Relaxed crystal structures

Cr2GeAs (P21), relaxed in PBE:
{"group": "P2_1", "cell": {"a": 4.805, "b": 4.776, "c": 4.791, "beta": 88.85}, "sites": [["Cr", "2a", 0.1385, 0.136, 0.8882], ["Cr", "2a", 0.6276, 0.3683, 0.6194], ["Ge", "2a", 0.8474, 0.8445, 0.5883], ["As", "2a", 0.3352, 0.6625, 0.9074]]}

Li2CrAs2 (I-42d), relaxed in PBE:
{"group": "I-42d", "cell": {"a": 6.191, "c": 10.761}, "sites": [["Cr", "4a", 0, 0, 0], ["Li", "8c", 0, 0, 0.29], ["As", "8d", 0.1925, 0.25, 0.125]]}
